Relaxed crystal structures

Ca2Ge3O8 (C2/m), relaxed in r2SCAN+rVV10:
{"group": "C2/m", "cell": {"a": 11.099, "b": 5.864, "c": 4.91, "beta": 110.15}, "sites": [["Ca", "4i", 0.2769, 0, 0.8355], ["Ge", "2a", 0, 0, 0], ["Ge", "4h", 0, 0.2641, 0.5], ["O", "4i", 0.0976, 0, 0.4034], ["O", "4i", 0.3942, 0, 0.5381], ["O", "8j", 0.0984, 0.2208, 0.8903]]}

CaLaMgTaO6 (Pc), relaxed in r2SCAN+rVV10:
{"group": "Pc", "cell": {"a": 5.526, "b": 5.622, "c": 9.601, "beta": 125.06}, "sites": [["Ca", "2a", 0, 0.2028, 0], ["La", "2a", 0.4785, 0.2873, 0.4975], ["Mg", "2a", 0.2377, 0.2505, 0.7493], ["Ta", "2a", 0.7361, 0.2485, 0.2473], ["O", "2a", 0.0647, 0.0433, 0.2917], ["O", "2a", 0.4032, 0.4482, 0.2035], ["O", "2a", 0.4882, 0.0359, 0.7032], ["O", "2a", 0.585, 0.2729, 0.0047], ["O", "2a", 0.8997, 0.2221, 0.4933], ["O", "2a", 0.9844, 0.4641, 0.798]]}

CaLaMgTaO6 (P21), relaxed in r2SCAN+rVV10:
{"group": "P2_1", "cell": {"a": 5.528, "b": 5.617, "c": 7.871, "beta": 90.13}, "sites": [["Ca", "2a", 0.7386, 0.047, 0.003], ["La", "2a", 0.7582, 0.9645, 0.5], ["Mg", "2a", 0.2502, 0.002, 0.7559], ["Ta", "2a", 0.7505, 0.5024, 0.7633], ["O", "2a", 0.8468, 0.4679, 0.996], ["O", "2a", 0.6695, 0.5197, 0.5067], ["O", "2a", 0.464, 0.3014, 0.794], ["O", "2a", 0.0345, 0.7081, 0.7048], ["O", "2a", 0.4455, 0.2908, 0.2023], ["O", "2a", 0.042, 0.7216, 0.299]]}

Ca4ZnO5 (I4), relaxed in r2SCAN+rVV10:
{"group": "I4", "cell": {"a": 7.364, "c": 4.753}, "sites": [["Ca", "8c", 0.1008, 0.2965, 0], ["Zn", "2a", 0, 0, 0.4683], ["O", "2a", 0, 0, 0.0334], ["O", "8c", 0.0941, 0.289, 0.5033]]}

Ca4Al2Si2O11 (C2), relaxed in r2SCAN+rVV10:
{"group": "C2", "cell": {"a": 9.117, "b": 5.192, "c": 9.102, "beta": 109.51}, "sites": [["Ca", "2a", 0, 0, 0], ["Ca", "2b", 0, 0.5665, 0.5], ["Ca", "4c", 0.238, 0.5062, 0.221], ["Al", "4c", 0.1275, 0.5068, 0.8788], ["Si", "4c", 0.11, 0.0155, 0.3395], ["O", "2a", 0, 0.5336, 0], ["O", "4c", 0.0161, 0.7925, 0.7533], ["O", "4c", 0.0204, 0.2894, 0.2812], ["O", "4c", 0.1668, 0.9539, 0.5203], ["O", "4c", 0.2248, 0.225, 0.9909], ["O", "4c", 0.249, 0.995, 0.2626]]}
